Relaxed point defects in HgAs2Ba3S2Na2 (P-3m1)

Each is one defect in a periodic cell, named by the atoms that it adds and removes. Nearby atoms may have rearranged, and its site needn't be the most stable one. Unless it was free, the lattice is the bulk crystal's, which may come from another functional.

One S vacancy (As12Ba18Hg6Na12S11, charge +2), relaxed in r2SCAN:
59
Lattice="4.8076 -8.327 0 -12.0189 -4.1635 0 -4.8076 0 -15.7696" pbc="T T T"
Hg -12.032 -4.166 -15.767
Hg -9.594 -8.325 -15.728
Hg -4.799 -0.011 -15.7
Na -9.616 -2.792 -14.186
Na -9.619 -11.093 -14.1
Na -12.02 -6.958 -14.142
Na -7.219 -6.949 -14.12
Na -2.39 -6.945 -14.115
Na -4.808 -2.78 -14.102
As -4.81 -8.347 -13.355
As -9.616 -8.33 -13.252
As -12.018 -4.173 -13.283
As -7.218 -4.171 -13.336
As -2.398 -4.169 -13.325
As 0.004 -8.334 -13.232
Ba -4.813 -5.576 -11.475
Ba -7.264 -1.398 -11.451
Ba -12.018 -9.7 -11.37
Ba -7.199 -9.731 -11.43
Ba -14.384 -5.544 -11.435
Ba -9.622 -5.531 -11.43
S -7.169 -6.922 -9.69
S -9.618 -2.779 -9.653
S -4.833 -2.799 -9.71
S -2.35 -6.909 -9.568
S -9.673 -11.083 -9.546
S -12.029 -7.008 -9.536
Ba -0.016 -8.543 -8.022
Ba -9.392 -8.211 -8.013
Ba -2.611 -4.075 -8.009
Ba -4.776 -8.325 -7.901
Ba -12.026 -4.163 -7.902
Ba -7.246 -4.165 -7.9
S -7.235 -9.711 -6.122
S -2.376 -9.682 -6.137
S -9.63 -5.577 -6.127
S -4.773 -5.542 -6.139
S -2.414 -1.388 -6.141
Ba -4.773 -11.1 -4.375
Ba -7.215 -6.936 -4.374
Ba -4.805 -2.782 -4.372
Ba 2.605 -7.034 -4.254
Ba -2.6 -7.04 -4.245
Ba 0.006 -2.566 -4.249
As -9.636 -8.333 -2.554
As 0.007 -8.296 -2.575
As -2.384 -4.153 -2.559
As -7.205 -4.161 -2.483
As -4.837 -8.346 -2.446
As -11.973 -4.133 -2.42
Na -0.006 -5.546 -1.717
Na -7.225 -9.675 -1.562
Na -2.378 -9.731 -1.611
Na -9.572 -5.566 -1.595
Na -4.807 -5.527 -1.611
Na -2.431 -1.389 -1.578
Hg -0.001 -8.253 -0.071
Hg -2.342 -4.199 -0.054
Hg 2.336 -4.192 -0.044

One S vacancy (As12Ba18Hg6Na12S11), relaxed in r2SCAN:
59
Lattice="4.8076 -8.327 0 -12.0189 -4.1635 0 -4.8076 0 -15.7696" pbc="T T T"
Hg -9.632 -8.326 -15.754
Hg -4.8 0 -15.735
Na -9.617 -2.776 -14.152
Na -9.617 -11.106 -14.101
Na -12.014 -6.953 -14.107
Na -7.21 -6.936 -14.136
Na -2.406 -6.925 -14.118
Na -4.8 -2.789 -14.107
As -9.607 -8.333 -13.265
As -4.804 -8.321 -13.299
As -0.005 -8.326 -13.25
As -12.017 -4.171 -13.286
As -7.213 -4.161 -13.291
As -2.394 -4.161 -13.273
Ba -12.02 -9.704 -11.373
Ba -7.206 -9.714 -11.407
Ba -4.818 -5.556 -11.419
Ba -14.415 -5.547 -11.396
Ba -9.617 -5.543 -11.404
Ba -7.226 -1.389 -11.409
S -7.196 -6.942 -9.655
S -9.619 -2.78 -9.657
S -4.807 -2.766 -9.653
S -9.62 -11.097 -9.618
S -12.017 -6.951 -9.613
S -2.397 -6.935 -9.615
Ba -0.009 -8.399 -7.914
Ba -9.539 -8.281 -7.925
Ba -4.803 -8.328 -7.894
Ba -12.017 -4.159 -7.896
Ba -7.223 -4.163 -7.895
Ba -2.474 -4.135 -7.921
S -7.203 -9.71 -6.13
S -2.407 -9.72 -6.139
S -9.609 -5.542 -6.135
S -4.813 -5.549 -6.141
S -2.401 -1.387 -6.143
Ba -4.796 -11.105 -4.377
Ba -2.468 -6.986 -4.359
Ba 2.483 -6.984 -4.352
Ba -7.214 -6.942 -4.382
Ba -4.797 -2.781 -4.382
Ba 0.009 -2.699 -4.356
As -9.621 -8.332 -2.508
As -4.808 -8.316 -2.477
As 0.002 -8.327 -2.525
As -12.018 -4.168 -2.455
As -7.216 -4.153 -2.499
As -2.394 -4.173 -2.518
Na 0.002 -5.564 -1.717
Na -4.812 -5.531 -1.662
Na -7.209 -9.699 -1.641
Na -2.395 -9.717 -1.648
Na -9.596 -5.563 -1.641
Na -2.421 -1.407 -1.641
Hg 0.007 -8.366 -0.028
Hg -9.574 -8.303 -0.007
Hg -7.213 -4.177 -0.007
Hg -2.426 -4.151 -0.021

One S vacancy (As12Ba18Hg6Na12S11, charge +1, atomic moments summing to 0.2 μB), relaxed in r2SCAN:
59
Lattice="4.8076 -8.327 0 -12.0189 -4.1635 0 -4.8076 0 -15.7696" pbc="T T T"
Hg -9.604 -8.322 -15.749
Hg -4.802 -0.002 -15.735
Na -9.616 -2.78 -14.161
Na -9.615 -11.096 -14.102
Na -12.013 -6.952 -14.115
Na -7.214 -6.939 -14.115
Na -2.394 -6.936 -14.115
Na -4.804 -2.776 -14.105
As -9.609 -8.329 -13.265
As -4.805 -8.332 -13.32
As 0.004 -8.326 -13.256
As -12.015 -4.168 -13.284
As -7.212 -4.161 -13.31
As -2.398 -4.163 -13.298
Ba -12.014 -9.702 -11.378
Ba -7.205 -9.719 -11.413
Ba -4.814 -5.558 -11.431
Ba -14.402 -5.539 -11.414
Ba -9.617 -5.535 -11.414
Ba -7.235 -1.389 -11.424
S -7.192 -6.933 -9.662
S -9.613 -2.775 -9.652
S -4.811 -2.776 -9.666
S -9.637 -11.09 -9.599
S -12.018 -6.967 -9.593
S -2.379 -6.924 -9.608
Ba -0.005 -8.447 -7.957
Ba -9.48 -8.253 -7.958
Ba -2.522 -4.106 -7.953
Ba -4.792 -8.323 -7.896
Ba -12.02 -4.155 -7.9
Ba -7.227 -4.16 -7.896
S -7.214 -9.704 -6.13
S -2.392 -9.699 -6.141
S -9.615 -5.552 -6.134
S -4.793 -5.541 -6.143
S -2.403 -1.382 -6.141
Ba -4.788 -11.095 -4.38
Ba -7.206 -6.934 -4.381
Ba -4.801 -2.778 -4.382
Ba -2.512 -6.995 -4.32
Ba 2.526 -6.99 -4.32
Ba 0.011 -2.651 -4.32
As -9.619 -8.323 -2.522
As -4.818 -8.322 -2.471
As 0.004 -8.308 -2.538
As -12.004 -4.151 -2.456
As -7.21 -4.152 -2.49
As -2.392 -4.157 -2.53
Na -0.001 -5.545 -1.707
Na -7.208 -9.692 -1.616
Na -2.392 -9.714 -1.642
Na -9.591 -5.553 -1.62
Na -4.808 -5.53 -1.643
Na -2.426 -1.393 -1.618
Hg 0.001 -8.291 -0.041
Hg -7.217 -4.162 -0.002
Hg -2.374 -4.176 -0.031
Hg 2.38 -4.17 -0.021
